Relaxed structures from a DFT study of the L12 Al3Sc(111) / 11.5 F atoms per nm² / L12 Al3Sc(111) junction

They can include metastable forms and reference structures, such as a clean host or a free molecule. Learned potentials proposed many of the starting structures, and made any amorphous part.

The stack (Al99F10Sc33), relaxed in r2SCAN under constraints:
142
Lattice="10.0101 0 0 -5.005 8.669 0 0 0 39" pbc="T T F"
Al 1.668 0 6.5
Sc 6.673 0 6.5
Al -0.834 1.445 6.5
Al 4.171 1.445 6.5
Sc 1.668 2.89 6.5
Al 6.673 2.89 6.5
Al -0.834 4.335 6.5
Al 4.171 4.335 6.5
Sc -3.337 5.779 6.5
Al 1.668 5.779 6.5
Al -0.834 7.224 6.5
Al 4.171 7.224 6.5
Sc 3.337 0 8.859
Al 8.342 0 8.859
Al 0.834 1.445 8.859
Al 5.839 1.445 8.859
Sc -1.668 2.89 8.859
Al 3.337 2.89 8.859
Al 0.834 4.335 8.859
Al 5.839 4.335 8.859
Al -1.668 5.779 8.859
Sc 3.337 5.779 8.859
Al -4.171 7.224 8.859
Al 0.834 7.224 8.859
Sc 0.001 0.001 11.246
Al 4.997 0 11.23
Al 2.505 1.437 11.227
Al 7.511 1.453 11.229
Al -0.007 2.892 11.228
Sc 5.008 2.885 11.233
Al -2.499 4.336 11.243
Al 2.505 4.338 11.222
Sc -0.004 5.781 11.242
Al 5.015 5.779 11.232
Al -2.5 7.227 11.244
Al 2.504 7.223 11.218
Al 1.665 0.009 13.637
Al -0.828 1.45 13.625
Al 4.174 1.441 13.605
Sc 1.662 2.9 13.561
Al 6.675 2.89 13.625
Al 4.187 4.302 13.582
Al -0.845 4.356 13.643
Al 1.635 5.786 13.606
Sc 6.66 5.778 13.633
Al -0.844 7.228 13.638
Al 4.198 7.266 13.616
Sc 1.683 8.661 13.56
Al 5.876 1.436 15.917
Al 3.27 2.909 15.918
Sc 3.376 5.767 15.866
Al 8.322 0.02 15.987
Al 0.819 1.446 15.966
Al 0.829 4.391 15.968
Al 0.811 7.213 15.986
Sc 3.347 0.07 16.123
Sc -1.649 2.915 16.104
Al 5.841 4.287 16.056
Al -1.634 5.843 16.055
Al -4.15 7.256 16.059
F -1.479 3.372 18.178
Al 2.492 7.085 18.17
F 3.517 0.467 18.254
Sc 4.626 2.243 18.347
Al 2.5 4.421 18.289
Al 4.937 5.749 18.299
Sc -0.127 0.271 18.553
Al 7.173 4.317 18.724
F 6.315 2.873 19.273
F 0.545 2.016 19.383
F 8.141 1.096 19.524
F -3.452 8.097 19.453
F -0.405 6.645 19.683
F 5.383 0.641 19.789
Sc -1.585 8.226 20.195
F -2.308 4.696 20.35
Al 1.207 5.95 20.336
Al 1.511 3.077 20.402
Al 7.001 0.172 20.499
Al 3.959 6.931 20.531
F 2.693 1.542 20.57
Al 4.105 4.358 20.684
Sc 7.45 4.424 22.46
Al 9.947 0.053 22.718
Al -0.066 2.912 22.711
Al 4.929 0.022 22.846
Sc 2.469 1.487 22.772
Al 7.47 1.525 22.821
Al 5.005 2.928 22.789
Al 2.393 4.378 22.806
Al -0.064 5.811 22.8
Al -2.587 7.292 22.814
Sc 2.409 7.274 22.841
Al 4.957 5.83 22.859
Al 8.284 0.082 25.137
Al 0.753 1.501 25.134
Al 3.29 2.95 25.139
Al 8.266 2.965 25.12
Al 5.79 4.381 25.114
Al -1.75 5.813 25.118
Al 3.263 0.035 25.165
Sc 5.769 1.483 25.213
Sc 0.784 4.376 25.178
Al 3.283 5.822 25.17
Al 0.739 7.26 25.164
Sc 5.76 7.282 25.21
Al 1.604 0.05 27.542
Al 6.61 0.042 27.544
Al 4.106 1.491 27.546
Sc 9.109 1.495 27.512
Al 1.6 2.931 27.534
Al 6.616 2.947 27.531
Al -0.906 4.378 27.534
Sc 4.107 4.377 27.51
Al 1.6 5.822 27.542
Al 6.614 5.816 27.532
Sc -0.905 7.266 27.521
Al 4.102 7.269 27.544
Al 4.938 0.046 29.906
Al 9.943 0.046 29.906
Sc 2.435 1.491 29.906
Al 7.44 1.491 29.906
Al -0.067 2.936 29.906
Al 4.938 2.936 29.906
Al 2.435 4.381 29.906
Sc 7.44 4.381 29.906
Al -0.067 5.825 29.906
Al 4.938 5.825 29.906
Al -2.57 7.27 29.906
Sc 2.435 7.27 29.906
Al 3.27 0.046 32.265
Al 8.275 0.046 32.265
Al 0.767 1.491 32.265
Sc 5.772 1.491 32.265
Al 3.27 2.936 32.265
Al 8.275 2.936 32.265
Sc 0.767 4.381 32.265
Al 5.772 4.381 32.265
Al -1.735 5.825 32.265
Al 3.27 5.825 32.265
Al 0.767 7.27 32.265
Sc 5.772 7.27 32.265

The stack (Al99F10Sc33), relaxed in r2SCAN under constraints:
142
Lattice="10.0101 0 0 -5.005 8.669 0 0 0 39" pbc="T T F"
Al 1.668 0 6.5
Sc 6.673 0 6.5
Al -0.834 1.445 6.5
Al 4.171 1.445 6.5
Sc 1.668 2.89 6.5
Al 6.673 2.89 6.5
Al -0.834 4.335 6.5
Al 4.171 4.335 6.5
Sc -3.337 5.779 6.5
Al 1.668 5.779 6.5
Al -0.834 7.224 6.5
Al 4.171 7.224 6.5
Sc 3.337 0 8.859
Al 8.342 0 8.859
Al 0.834 1.445 8.859
Al 5.839 1.445 8.859
Sc -1.668 2.89 8.859
Al 3.337 2.89 8.859
Al 0.834 4.335 8.859
Al 5.839 4.335 8.859
Al -1.668 5.779 8.859
Sc 3.337 5.779 8.859
Al -4.171 7.224 8.859
Al 0.834 7.224 8.859
Al 4.999 -0.001 11.225
Sc 10.004 0 11.242
Al 2.5 1.441 11.226
Al 7.506 1.45 11.231
Al -0.004 2.888 11.235
Sc 5.006 2.893 11.236
Al -2.496 4.331 11.237
Al 2.504 4.333 11.234
Sc 0.004 5.776 11.229
Al 5.007 5.778 11.233
Al -2.499 7.228 11.229
Al 2.501 7.22 11.232
Al 1.648 0.006 13.597
Al -0.833 1.45 13.615
Al 4.174 1.459 13.601
Sc 1.673 2.894 13.597
Al 6.661 2.891 13.615
Al -0.837 4.341 13.621
Al 4.183 4.308 13.626
Sc -3.339 5.79 13.593
Al 1.638 5.774 13.632
Al -0.83 7.202 13.594
Al 4.182 7.248 13.634
Sc 1.663 8.663 13.578
Al 5.804 1.457 15.942
Al 0.811 1.448 15.968
Al 3.351 2.878 16.031
Al 5.867 4.375 16.028
Al -1.606 5.754 15.975
Sc 3.347 5.753 15.951
Al 0.826 7.161 15.986
Al 5.813 7.26 16.031
Sc -1.672 8.655 15.974
Al 3.29 8.663 15.997
Sc 8.297 2.869 16.062
Al 0.808 4.318 16.1
F -1.517 8.524 17.952
F 8.074 2.666 18.174
Al 2.624 7.284 18.32
Al 2.427 4.59 18.432
Al 4.96 5.753 18.393
Sc -0.549 1.041 18.553
Sc 5.977 2.877 18.561
F 1.261 0.403 19.14
F 4.307 1.961 19.236
Sc 3.2 0.331 19.807
F -0.047 2.568 19.841
F -2.158 6.956 19.872
F 6.815 1.636 20.041
F 0.138 8.333 19.992
Al -3.454 6.01 20.572
Al 1.718 5.906 20.703
Al 4.076 7.352 20.666
Al 6.684 0.04 20.784
F 2.287 1.915 20.84
Al 1.146 3.362 20.841
F -2.557 4.501 20.766
Al 4.101 4.534 20.876
Sc -2.539 4.479 22.943
Al -0.03 0.164 22.958
Al 4.971 3.017 23.017
Al -0.03 5.914 22.955
Al 5.017 5.98 23.049
Al -2.53 7.404 22.984
Al 4.923 0.15 23.062
Sc 2.448 1.628 23.051
Al 7.487 1.6 23.122
Al 2.461 4.495 23.116
Sc 2.468 7.378 23.113
Al -0.09 3.015 23.152
Al 3.283 0.167 25.431
Al 8.303 0.2 25.423
Al 0.784 1.622 25.436
Al 3.301 3.068 25.434
Al 5.79 4.507 25.39
Al -1.722 5.955 25.398
Sc -4.22 7.401 25.448
Al 0.755 7.397 25.419
Sc 5.785 1.616 25.493
Al -1.734 3.082 25.453
Sc 0.796 4.519 25.47
Al 3.298 5.958 25.458
Al 1.624 0.173 27.822
Al 6.63 0.164 27.82
Sc -0.879 1.618 27.804
Al 4.118 1.617 27.825
Al 1.624 3.059 27.82
Al 6.63 3.069 27.824
Al -0.888 4.509 27.82
Sc 4.13 4.508 27.786
Al -3.372 5.942 27.804
Al 1.624 5.958 27.821
Sc -0.885 7.397 27.792
Al 4.13 7.397 27.822
Al -0.048 0.174 30.187
Al 4.957 0.174 30.187
Sc 2.454 1.619 30.187
Al 7.459 1.619 30.187
Al -0.048 3.064 30.187
Al 4.957 3.064 30.187
Sc -2.551 4.509 30.187
Al 2.454 4.509 30.187
Al -0.048 5.954 30.187
Al 4.957 5.954 30.187
Al -2.551 7.399 30.187
Sc 2.454 7.399 30.187
Al 3.289 0.174 32.546
Al 8.294 0.174 32.546
Al 0.786 1.619 32.546
Sc 5.791 1.619 32.546
Al -1.716 3.064 32.546
Al 3.289 3.064 32.546
Sc 0.786 4.509 32.546
Al 5.791 4.509 32.546
Al -1.716 5.954 32.546
Al 3.289 5.954 32.546
Sc -4.219 7.399 32.546
Al 0.786 7.399 32.546

The stack (Al99F10Sc33), relaxed in r2SCAN under constraints:
142
Lattice="10.0101 0 0 -5.005 8.669 0 0 0 39" pbc="T T F"
Al 1.668 0 6.5
Sc 6.673 0 6.5
Al -0.834 1.445 6.5
Al 4.171 1.445 6.5
Sc 1.668 2.89 6.5
Al 6.673 2.89 6.5
Al -0.834 4.335 6.5
Al 4.171 4.335 6.5
Sc -3.337 5.779 6.5
Al 1.668 5.779 6.5
Al -0.834 7.224 6.5
Al 4.171 7.224 6.5
Sc 3.337 0 8.859
Al 8.342 0 8.859
Al 0.834 1.445 8.859
Al 5.839 1.445 8.859
Sc -1.668 2.89 8.859
Al 3.337 2.89 8.859
Al 0.834 4.335 8.859
Al 5.839 4.335 8.859
Al -1.668 5.779 8.859
Sc 3.337 5.779 8.859
Al -4.171 7.224 8.859
Al 0.834 7.224 8.859
Al 4.995 0.001 11.223
Al 2.504 1.435 11.232
Al 7.515 1.453 11.223
Al -0.001 2.889 11.227
Sc 5.01 2.886 11.227
Al -2.495 4.332 11.237
Al 2.505 4.334 11.237
Sc -0.004 5.78 11.241
Al 5.013 5.776 11.231
Al -2.501 7.23 11.237
Al 2.504 7.218 11.233
Sc 5.002 8.664 11.252
Sc 6.665 0.033 13.535
Al 9.173 1.434 13.629
Al 4.162 1.457 13.611
Sc 1.648 2.865 13.57
Al 6.66 2.914 13.624
Al 4.173 4.331 13.607
Al -0.825 4.354 13.637
Sc -3.321 5.784 13.591
Al 1.654 5.789 13.644
Al -0.836 7.24 13.627
Al -3.347 8.66 13.648
Al 4.169 7.229 13.668
Al 3.36 5.752 15.849
Al 5.871 1.451 15.887
Al 3.322 2.957 15.921
Al 0.842 7.218 15.938
Al 0.82 1.413 15.965
Al 0.892 4.407 16.003
Al -1.616 5.814 15.991
Al 3.299 8.623 15.989
Sc 3.348 0.071 16.145
Sc -1.643 2.905 16.083
Al 5.834 4.357 16.064
Al 5.823 7.212 16.058
F -1.379 3.122 18.108
Al 2.404 6.962 18.149
Al 4.813 5.776 18.233
F 3.561 0.505 18.254
Al 2.569 4.269 18.258
Sc 4.788 2.246 18.358
Sc -0.199 0.378 18.557
Sc -2.477 4.592 18.818
F 6.337 3.004 19.322
F -1.557 6.4 19.285
F -3.514 8.273 19.44
F 0.518 2.06 19.528
F 8.045 0.993 19.579
F 5.405 0.536 19.821
Sc -1.635 8.189 20.156
Al 1.726 5.733 20.514
Al 1.591 2.984 20.559
Al 4.265 6.908 20.606
Al 1.986 8.634 20.551
F 2.745 1.497 20.659
F -2.027 4.294 20.725
Al 4.192 4.312 20.698
Sc -2.378 4.285 22.714
Al 0.108 5.734 22.805
Al -4.888 8.607 22.815
Sc 2.625 1.383 22.881
Al 7.629 1.394 22.908
Al 0.106 2.781 22.886
Al 5.136 2.844 22.861
Al 2.583 4.273 22.944
Al 5.135 5.717 22.943
Al -2.413 7.186 22.87
Sc 2.602 7.171 22.912
Al 0.083 8.601 22.9
Al 0.923 1.398 25.245
Al -1.583 2.853 25.244
Al 5.938 4.281 25.232
Al -1.579 5.727 25.227
Al 0.901 7.168 25.234
Al 3.443 8.645 25.231
Sc 5.931 1.39 25.306
Al 3.447 2.848 25.25
Sc 0.928 4.287 25.28
Al 3.444 5.726 25.27
Sc -4.074 7.176 25.306
Al -1.575 8.605 25.253
Sc -0.739 1.392 27.614
Al 4.269 1.391 27.645
Al 1.764 2.832 27.634
Al 6.776 2.844 27.639
Al -0.745 4.28 27.638
Sc 4.268 4.28 27.615
Al -3.231 5.716 27.634
Al 1.763 5.724 27.638
Sc -0.739 7.169 27.613
Al 4.267 7.169 27.641
Al -3.237 8.616 27.644
Al 1.768 8.61 27.637
Sc 2.598 1.391 30.006
Al 7.603 1.391 30.006
Al 0.095 2.836 30.006
Al 5.1 2.836 30.006
Sc -2.407 4.281 30.006
Al 2.598 4.281 30.006
Al 0.095 5.726 30.006
Al 5.1 5.726 30.006
Al -2.407 7.17 30.006
Sc 2.598 7.17 30.006
Al -4.91 8.615 30.006
Al 0.095 8.615 30.006
Al 0.929 1.391 32.365
Sc 5.934 1.391 32.365
Al -1.573 2.836 32.365
Al 3.432 2.836 32.365
Sc 0.929 4.281 32.365
Al 5.934 4.281 32.365
Al -1.573 5.726 32.365
Al 3.432 5.726 32.365
Sc -4.076 7.17 32.365
Al 0.929 7.17 32.365
Al -1.573 8.615 32.365
Al 3.432 8.615 32.365

The stack (Al99F10Sc33), relaxed in r2SCAN under constraints:
142
Lattice="10.0101 0 0 -5.005 8.669 0 0 0 39" pbc="T T F"
Al 1.668 0 6.5
Sc 6.673 0 6.5
Al -0.834 1.445 6.5
Al 4.171 1.445 6.5
Sc 1.668 2.89 6.5
Al 6.673 2.89 6.5
Al -0.834 4.335 6.5
Al 4.171 4.335 6.5
Sc -3.337 5.779 6.5
Al 1.668 5.779 6.5
Al -0.834 7.224 6.5
Al 4.171 7.224 6.5
Sc 3.337 0 8.859
Al 8.342 0 8.859
Al 0.834 1.445 8.859
Al 5.839 1.445 8.859
Sc -1.668 2.89 8.859
Al 3.337 2.89 8.859
Al 0.834 4.335 8.859
Al 5.839 4.335 8.859
Al -1.668 5.779 8.859
Sc 3.337 5.779 8.859
Al -4.171 7.224 8.859
Al 0.834 7.224 8.859
Sc 0.001 0.002 11.247
Al 4.999 0 11.229
Al 2.505 1.435 11.228
Al 7.514 1.454 11.232
Al -0.009 2.891 11.229
Sc 5.009 2.885 11.23
Al -2.498 4.337 11.241
Al 2.504 4.338 11.221
Sc -0.003 5.779 11.244
Al 5.014 5.78 11.23
Al -2.498 7.23 11.247
Al 2.505 7.222 11.223
Al 4.171 1.433 13.603
Al -0.83 1.453 13.643
Sc 1.658 2.899 13.551
Al 6.684 2.889 13.625
Al 4.181 4.308 13.575
Al 1.628 5.784 13.619
Sc 6.657 5.783 13.614
Al -0.844 7.234 13.645
Al 4.198 7.268 13.622
Sc 1.684 8.658 13.557
Al 1.663 0.01 13.653
Al -0.849 4.351 13.653
Al 5.888 1.443 15.888
Al 3.271 2.905 15.864
Sc 3.38 5.76 15.895
Al 8.317 0.017 15.979
Al 0.808 1.462 15.988
Al 5.838 4.295 16.007
Al 0.816 4.382 15.974
Al -1.624 5.852 15.999
Al 0.817 7.225 15.997
Al -4.144 7.237 16.066
Sc 3.358 0.097 16.189
Sc -1.67 2.935 16.194
Sc 4.748 2.461 18.246
Al 2.469 4.253 18.239
F 3.667 0.625 18.337
F -1.668 3.444 18.29
Al 4.959 5.592 18.325
Al 2.51 6.885 18.257
Sc 9.848 0.199 18.518
Al -2.542 4.854 18.838
F -1.522 6.246 19.274
F -3.443 8.162 19.347
F 8.043 0.911 19.412
F 0.419 1.959 19.417
F 0.459 8.164 19.671
F 5.838 1.875 19.867
Sc -1.603 8.147 20.133
Al 1.482 2.923 20.421
Al 6.743 0.452 20.524
F 7.432 4.292 20.503
Al 1.616 5.622 20.523
F 2.634 1.479 20.62
Al 3.977 6.963 20.565
Al 4.156 4.342 20.675
Sc 7.421 4.34 22.591
Al -0.084 5.781 22.709
Al 4.934 8.666 22.732
Sc 2.45 1.417 22.819
Al -0.064 2.868 22.75
Al 4.94 2.903 22.849
Al -2.592 7.228 22.811
Al 7.488 1.474 22.902
Al 2.415 4.315 22.861
Al 4.941 5.8 22.891
Sc 2.4 7.251 22.875
Al -0.095 8.662 22.855
Al -1.762 5.782 25.148
Al 8.267 0.032 25.18
Al 0.735 1.464 25.167
Sc 5.752 1.454 25.242
Al 3.261 2.904 25.193
Al 8.252 2.931 25.178
Sc 0.752 4.349 25.194
Al 5.76 4.348 25.165
Al 3.26 5.789 25.201
Al 0.718 7.227 25.178
Sc 5.751 7.241 25.237
Al -1.755 8.659 25.191
Sc 9.093 1.456 27.547
Sc 4.086 4.344 27.548
Sc -0.922 7.23 27.548
Al 1.588 0.014 27.575
Al 6.592 0.004 27.574
Al 4.088 1.454 27.58
Al 1.58 2.896 27.567
Al 6.597 2.909 27.57
Al -0.924 4.342 27.568
Al 1.58 5.785 27.572
Al 6.599 5.779 27.564
Al 4.088 7.232 27.579
Al 4.919 0.01 29.94
Al 9.924 0.01 29.94
Sc 2.416 1.455 29.94
Al 7.422 1.455 29.94
Al -0.086 2.9 29.94
Al 4.919 2.9 29.94
Al 2.416 4.344 29.94
Sc 7.422 4.344 29.94
Al -0.086 5.789 29.94
Al 4.919 5.789 29.94
Al -2.589 7.234 29.94
Sc 2.416 7.234 29.94
Al 3.251 0.01 32.3
Al 8.256 0.01 32.3
Al 0.748 1.455 32.3
Sc 5.753 1.455 32.3
Al 3.251 2.9 32.3
Al 8.256 2.9 32.3
Sc 0.748 4.344 32.3
Al 5.753 4.344 32.3
Al -1.754 5.789 32.3
Al 3.251 5.789 32.3
Al 0.748 7.234 32.3
Sc 5.753 7.234 32.3

The stack (Al99F10Sc33), relaxed in r2SCAN under constraints:
142
Lattice="10.0101 0 0 -5.005 8.669 0 0 0 39" pbc="T T F"
Al 1.668 0 6.5
Sc 6.673 0 6.5
Al -0.834 1.445 6.5
Al 4.171 1.445 6.5
Sc 1.668 2.89 6.5
Al 6.673 2.89 6.5
Al -0.834 4.335 6.5
Al 4.171 4.335 6.5
Sc -3.337 5.779 6.5
Al 1.668 5.779 6.5
Al -0.834 7.224 6.5
Al 4.171 7.224 6.5
Sc 3.337 0 8.859
Al 8.342 0 8.859
Al 0.834 1.445 8.859
Al 5.839 1.445 8.859
Sc -1.668 2.89 8.859
Al 3.337 2.89 8.859
Al 0.834 4.335 8.859
Al 5.839 4.335 8.859
Al -1.668 5.779 8.859
Sc 3.337 5.779 8.859
Al -4.171 7.224 8.859
Al 0.834 7.224 8.859
Al 5.002 0.003 11.229
Al 7.512 1.449 11.221
Al 2.499 1.452 11.235
Al -0.004 2.889 11.235
Sc 5.007 2.889 11.242
Al -2.495 4.332 11.221
Al 2.505 4.338 11.231
Sc 0.007 5.78 11.248
Al 4.998 5.779 11.228
Al -2.499 7.222 11.232
Al 2.506 7.221 11.215
Sc -0.001 0.002 11.261
Al -0.808 1.437 13.639
Al 4.144 1.415 13.644
Sc 1.642 2.937 13.599
Al 6.682 2.862 13.592
Al 4.163 4.295 13.626
Al -0.843 4.36 13.614
Sc 6.646 5.737 13.565
Al 1.655 5.801 13.637
Al -0.848 7.249 13.64
Al 4.195 7.233 13.617
Sc 1.716 8.658 13.554
Al 1.716 0.017 13.658
Al 5.738 1.393 15.886
Sc 3.393 5.787 15.948
Al -1.663 5.88 15.911
Al -4.085 7.35 15.939
Al 0.906 1.396 15.982
Sc 8.333 2.903 16.001
Al 5.781 4.21 15.991
Al 0.734 7.317 16.039
Al 8.255 0.023 16.082
Al 3.298 2.745 16.076
Al 0.815 4.42 16.064
Al -1.721 8.618 16.82
F 8.239 2.903 18.174
Al 9.81 0.024 18.347
Al 5.347 6.062 18.258
Al 2.393 7.136 18.306
Al 3.204 4.462 18.4
F -1.912 8.279 18.558
Sc 6.795 1.54 18.653
F -2.985 5.638 18.733
Sc -1.16 4.753 18.801
F 4.894 1.215 19.014
F 0.474 3.709 19.225
F 0.78 1.152 19.313
F -0.387 6.398 19.578
F 6.106 3.269 19.679
Sc -0.544 8.301 20.166
Sc 1.837 2.685 20.273
F 3.13 1.154 20.745
F -1.656 4.199 20.655
Al 4.958 4.198 20.677
Al 2.465 5.679 20.703
Al 4.902 6.994 20.704
Al 2.552 8.441 20.694
Sc -1.705 4.127 22.688
Sc 3.303 1.222 22.881
Al 8.345 1.243 22.893
Al 5.802 2.681 22.924
Al 3.237 4.096 22.882
Al 0.796 5.544 22.899
Al 5.818 5.569 22.92
Al -1.688 7.019 22.887
Al -4.199 8.451 22.892
Al 0.803 8.465 22.858
Al 0.78 2.645 22.966
Sc 3.311 7.018 23.063
Al 1.643 1.239 25.295
Sc 6.643 1.209 25.311
Al -0.874 2.692 25.268
Al 4.155 2.684 25.267
Sc 1.648 4.128 25.346
Al 6.649 4.111 25.251
Al 4.16 5.537 25.312
Al -0.877 5.557 25.256
Sc -3.372 7.008 25.322
Al 1.605 7 25.301
Al -0.872 8.435 25.27
Al 4.158 8.487 25.301
Sc 4.976 4.111 27.644
Sc -0.027 1.232 27.655
Al 4.974 1.226 27.671
Al 2.473 2.667 27.677
Al 7.48 2.677 27.666
Al -0.041 4.118 27.675
Al -2.526 5.553 27.665
Al 2.472 5.561 27.687
Sc -0.031 7.007 27.651
Al 4.98 7.005 27.679
Al -2.527 8.452 27.676
Al 2.473 8.454 27.68
Sc 3.306 1.227 30.042
Al 8.311 1.227 30.042
Al 0.804 2.672 30.042
Al 5.809 2.672 30.042
Sc -1.699 4.117 30.042
Al 3.306 4.117 30.042
Al 0.804 5.562 30.042
Al 5.809 5.562 30.042
Al -1.699 7.006 30.042
Sc 3.306 7.006 30.042
Al -4.201 8.451 30.042
Al 0.804 8.451 30.042
Al 1.638 1.227 32.401
Sc 6.643 1.227 32.401
Al -0.865 2.672 32.401
Al 4.14 2.672 32.401
Sc 1.638 4.117 32.401
Al 6.643 4.117 32.401
Al -0.865 5.562 32.401
Al 4.14 5.562 32.401
Sc -3.367 7.006 32.401
Al 1.638 7.006 32.401
Al -0.865 8.451 32.401
Al 4.14 8.451 32.401

The stack (Al99F10Sc33), relaxed in r2SCAN under constraints:
142
Lattice="10.0101 0 0 -5.005 8.669 0 0 0 39" pbc="T T F"
Al 1.668 0 6.5
Sc 6.673 0 6.5
Al -0.834 1.445 6.5
Al 4.171 1.445 6.5
Sc 1.668 2.89 6.5
Al 6.673 2.89 6.5
Al -0.834 4.335 6.5
Al 4.171 4.335 6.5
Sc -3.337 5.779 6.5
Al 1.668 5.779 6.5
Al -0.834 7.224 6.5
Al 4.171 7.224 6.5
Sc 3.337 0 8.859
Al 8.342 0 8.859
Al 0.834 1.445 8.859
Al 5.839 1.445 8.859
Sc -1.668 2.89 8.859
Al 3.337 2.89 8.859
Al 0.834 4.335 8.859
Al 5.839 4.335 8.859
Al -1.668 5.779 8.859
Sc 3.337 5.779 8.859
Al -4.171 7.224 8.859
Al 0.834 7.224 8.859
Al 4.999 0.001 11.228
Al 7.512 1.448 11.216
Al 2.493 1.451 11.23
Al -0.009 2.89 11.232
Sc 5.006 2.892 11.236
Al -2.494 4.334 11.222
Al 2.503 4.338 11.228
Al 5 5.779 11.228
Al -2.498 7.225 11.238
Al 2.508 7.218 11.218
Sc 10.007 0 11.263
Sc 0.008 5.78 11.26
Sc 1.723 8.654 13.54
Al -0.806 1.443 13.636
Al 4.13 1.411 13.614
Sc 1.632 2.943 13.587
Al 6.687 2.861 13.577
Al 4.155 4.295 13.622
Al -0.847 4.364 13.637
Sc 6.644 5.738 13.57
Al 4.202 7.225 13.634
Al 1.713 0.012 13.661
Al 1.649 5.798 13.658
Al -0.855 7.259 13.658
Al 5.691 1.401 15.815
Al -1.658 5.872 15.932
Al 8.4 0.007 16.013
Al 0.891 1.396 15.969
Al 3.282 2.728 16.025
Sc 8.307 2.886 16.014
Al 5.765 4.201 15.969
Sc 3.386 5.74 15.977
Al -4.087 7.312 15.985
Al 0.795 4.381 16.138
Al 0.755 7.337 16.057
Al -1.707 8.633 16.701
F 7.932 2.851 18.225
Al 5.268 5.873 18.312
Sc 6.896 1.086 18.367
Al 3.141 4.242 18.414
Al 2.288 6.848 18.363
Al 4.693 8.486 18.43
F -1.811 8.417 18.459
F -3.055 5.507 18.75
Sc -1.242 4.625 18.886
F 5.115 1.296 19.208
F -0.307 6.326 19.239
F 0.817 0.91 19.268
F 0.238 3.413 19.391
Sc -0.54 8.219 20.076
Sc 1.754 2.477 20.279
F -1.867 4.186 20.726
Al 4.773 6.856 20.739
Al 2.506 8.29 20.684
F 3.104 1.005 20.793
Al 4.645 4.127 20.805
Al 2.274 5.54 20.755
F -1.976 7.043 21.01
Sc -1.825 4.008 22.766
Al -1.773 6.914 22.82
Al 8.215 1.144 22.895
Sc 3.192 1.152 22.937
Al 5.685 2.591 22.867
Al 0.66 5.463 22.944
Al -4.349 8.406 22.945
Al 0.69 8.353 22.871
Al 0.657 2.547 22.99
Al 3.056 3.993 22.964
Al 5.689 5.443 22.998
Sc 3.209 6.904 23.083
Al 1.526 1.148 25.331
Sc 6.524 1.123 25.308
Al -0.988 2.586 25.301
Al 4.043 2.598 25.299
Al 6.542 4.015 25.285
Al -0.988 5.446 25.302
Sc -3.455 6.919 25.296
Al 1.502 6.912 25.324
Al -0.974 8.361 25.299
Al 4.048 8.393 25.324
Sc 1.531 4.037 25.377
Al 4.051 5.457 25.351
Sc -0.14 1.141 27.684
Al 4.86 1.132 27.684
Al 2.362 2.571 27.702
Al 7.367 2.582 27.686
Al -0.161 4.025 27.696
Sc 4.865 4.017 27.67
Al -2.638 5.461 27.681
Al 2.362 5.473 27.715
Sc -0.144 6.914 27.676
Al 4.87 6.915 27.687
Al -2.64 8.358 27.69
Al 2.362 8.362 27.7
Sc 3.194 1.134 30.063
Al 8.199 1.134 30.063
Al 0.691 2.579 30.063
Al 5.696 2.579 30.063
Sc -1.811 4.023 30.063
Al 3.194 4.023 30.063
Al 0.691 5.468 30.063
Al 5.696 5.468 30.063
Al -1.811 6.913 30.063
Sc 3.194 6.913 30.063
Al -4.314 8.358 30.063
Al 0.691 8.358 30.063
Al 1.526 1.134 32.423
Sc 6.531 1.134 32.423
Al -0.977 2.579 32.423
Al 4.028 2.579 32.423
Sc 1.526 4.023 32.423
Al 6.531 4.023 32.423
Al -0.977 5.468 32.423
Al 4.028 5.468 32.423
Sc -3.479 6.913 32.423
Al 1.526 6.913 32.423
Al -0.977 8.358 32.423
Al 4.028 8.358 32.423
